Relaxed point defects in Bi3SbTe6 (P21/m)

Each is one defect in a periodic cell, named by the atoms that it adds and removes. Nearby atoms may have rearranged, and its site needn't be the most stable one. Unless it was free, the lattice is the bulk crystal's, which may come from another functional.

One interstitial N atom (Bi18NSb6Te36, charge -3), loosely relaxed in r2SCAN+rVV10:
61
Lattice="13.0187 0 -0.0185 0 13.0211 0 -4.3224 0 12.6018" pbc="T T T"
Sb 10.723 5.496 0.351
Sb 10.489 10.282 0.618
Sb 10.512 0.736 0.714
Te 4.669 1.038 0.829
Te 4.583 5.395 0.791
Te 4.648 9.75 0.784
N 9.722 12.008 1.47
Te 12.324 3.402 1.557
Bi 6.776 7.527 1.64
Te 12.3 7.563 1.563
Te -0.263 11.98 1.57
Bi 6.812 3.302 1.671
Bi 7.506 11.972 1.744
Te 8.861 5.441 2.567
Te 8.785 9.395 2.8
Te 8.837 1.527 2.931
Te 2.082 1.198 3.343
Te 2.069 9.725 3.332
Te 2.197 5.456 3.407
Bi -0.674 5.478 4.019
Bi -0.744 1.181 4.204
Bi -0.761 9.816 4.186
Te 5.653 3.224 4.846
Te 5.659 7.588 4.823
Te 5.701 11.936 4.816
Bi 2.696 11.958 5.487
Bi 2.649 3.287 5.592
Bi 2.645 7.624 5.587
Te -0.432 3.325 6.221
Te -0.432 7.642 6.186
Te -0.382 11.99 6.195
Te 9.168 1.041 6.437
Te 9.127 5.396 6.353
Te 9.175 9.767 6.402
Bi 6.088 9.79 7.029
Bi 6.075 1.045 7.064
Bi 6.079 5.418 7.052
Te 3.05 1.062 7.743
Te 3.072 9.832 7.737
Te 3.054 5.453 7.797
Bi 9.44 3.253 8.465
Bi 9.436 7.533 8.45
Bi 9.497 11.899 8.47
Te 6.595 7.585 9.248
Te 6.602 3.241 9.266
Te 6.667 11.899 9.298
Te -0.38 7.455 9.797
Te -0.314 11.926 9.771
Te -0.362 3.262 9.854
Bi 1.678 1.073 10.737
Bi 1.65 9.705 10.691
Bi 1.758 5.384 10.757
Te -3.561 1.058 11.137
Te -3.592 5.391 11.1
Te -3.545 9.719 11.111
Te 3.667 11.846 11.325
Te 3.857 3.184 11.631
Te 3.838 7.59 11.594
Sb -1.828 7.586 12.235
Sb -1.818 11.873 12.201
Sb -1.847 3.16 12.281

One interstitial N atom (Bi18NSb6Te36, charge -1), loosely relaxed in r2SCAN+rVV10:
61
Lattice="13.0187 0 -0.0185 0 13.0211 0 -4.3224 0 12.6018" pbc="T T T"
N 9.011 12.009 0.179
Sb 10.272 0.792 0.412
Sb 10.689 5.49 0.422
Sb 10.315 10.217 0.384
Te 4.722 1.016 0.875
Te 4.743 5.392 0.936
Te 4.741 9.776 0.896
Te 12.206 3.325 1.598
Te 12.172 7.64 1.606
Te 12.239 11.974 1.611
Bi 6.884 7.541 1.747
Bi 6.869 3.238 1.757
Bi 7.119 11.929 1.79
Te 8.894 5.386 2.671
Te 8.897 9.686 2.783
Te 8.889 1.133 2.858
Te 2.02 1.174 3.313
Te 2.018 9.769 3.329
Te 2.18 5.503 3.391
Bi -0.67 5.496 4.09
Bi -0.775 1.22 4.297
Bi -0.788 9.809 4.302
Te 5.785 11.968 4.742
Te 5.718 3.258 4.869
Te 5.712 7.603 4.858
Bi 2.73 11.98 5.433
Bi 2.684 3.304 5.562
Bi 2.671 7.641 5.581
Te -0.356 3.367 6.287
Te -0.362 7.624 6.287
Te -0.267 12.015 6.268
Te 9.236 1.092 6.416
Te 9.176 5.406 6.395
Te 9.237 9.718 6.377
Bi 6.14 9.785 7.035
Bi 6.129 1.099 7.074
Bi 6.099 5.442 7.08
Te 3.099 1.106 7.716
Te 3.12 9.867 7.746
Te 3.071 5.456 7.788
Bi 9.672 11.898 8.385
Bi 9.497 3.248 8.465
Bi 9.5 7.548 8.452
Te 6.647 7.638 9.245
Te 6.648 3.23 9.27
Te 6.872 11.923 9.288
Te -0.28 11.871 9.909
Te -0.361 3.287 9.983
Te -0.351 7.452 9.979
Bi 1.697 1.1 10.752
Bi 1.765 5.374 10.838
Bi 1.717 9.63 10.79
Te 3.875 11.872 10.818
Te -3.562 1.031 11.185
Te -3.616 5.397 11.208
Te -3.543 9.704 11.181
Te 3.908 3.134 11.681
Te 3.915 7.569 11.669
Sb -1.83 11.845 12.28
Sb -1.946 3.14 12.36
Sb -1.935 7.536 12.356

One interstitial N atom (Bi18NSb6Te36, charge -2, atomic moments summing to 0.6 μB), loosely relaxed in r2SCAN+rVV10:
61
Lattice="13.0187 0 -0.0185 0 13.0211 0 -4.3224 0 12.6018" pbc="T T T"
N 9.024 12.011 0.109
Sb 10.336 10.231 0.311
Sb 10.288 0.765 0.354
Sb 10.703 5.481 0.428
Te 4.66 1.059 0.908
Te 4.744 5.387 0.948
Te 4.686 9.733 0.927
Te 12.261 3.352 1.619
Te 12.203 7.614 1.62
Te 12.241 11.975 1.594
Bi 7.068 11.929 1.669
Bi 6.885 3.228 1.777
Bi 6.885 7.544 1.763
Te 8.912 5.382 2.681
Te 8.872 9.736 2.7
Te 8.876 1.069 2.797
Te 2.023 1.166 3.366
Te 2.225 5.515 3.426
Te 2.018 9.793 3.384
Bi -0.637 5.495 4.039
Bi -0.794 1.231 4.289
Bi -0.815 9.814 4.292
Te 5.725 11.973 4.795
Te 5.71 3.253 4.889
Te 5.694 7.608 4.873
Bi 2.716 11.995 5.515
Bi 2.676 3.311 5.6
Bi 2.649 7.662 5.621
Te -0.372 3.368 6.286
Te -0.392 7.631 6.276
Te 9.192 9.71 6.327
Te -0.351 12.02 6.271
Te 9.202 1.113 6.373
Te 9.159 5.407 6.389
Bi 6.114 9.808 7.039
Bi 6.109 1.072 7.088
Bi 6.097 5.444 7.109
Te 3.084 1.135 7.774
Te 3.065 5.466 7.825
Te 3.102 9.858 7.813
Bi 9.718 11.898 8.3
Bi 9.498 7.552 8.435
Bi 9.503 3.244 8.452
Te 6.67 3.244 9.294
Te 6.665 7.637 9.269
Te 6.946 11.921 9.267
Te -0.249 11.867 9.923
Te -0.335 3.257 9.983
Te -0.334 7.46 9.977
Te 3.933 11.847 10.73
Bi 1.738 1.059 10.83
Bi 1.741 9.64 10.843
Bi 1.762 5.366 10.852
Te -3.548 1.03 11.165
Te -3.614 5.403 11.159
Te -3.523 9.703 11.163
Te 3.92 3.149 11.696
Te 3.925 7.542 11.687
Sb -1.939 7.524 12.342
Sb -1.826 11.842 12.277
Sb -1.939 3.138 12.351
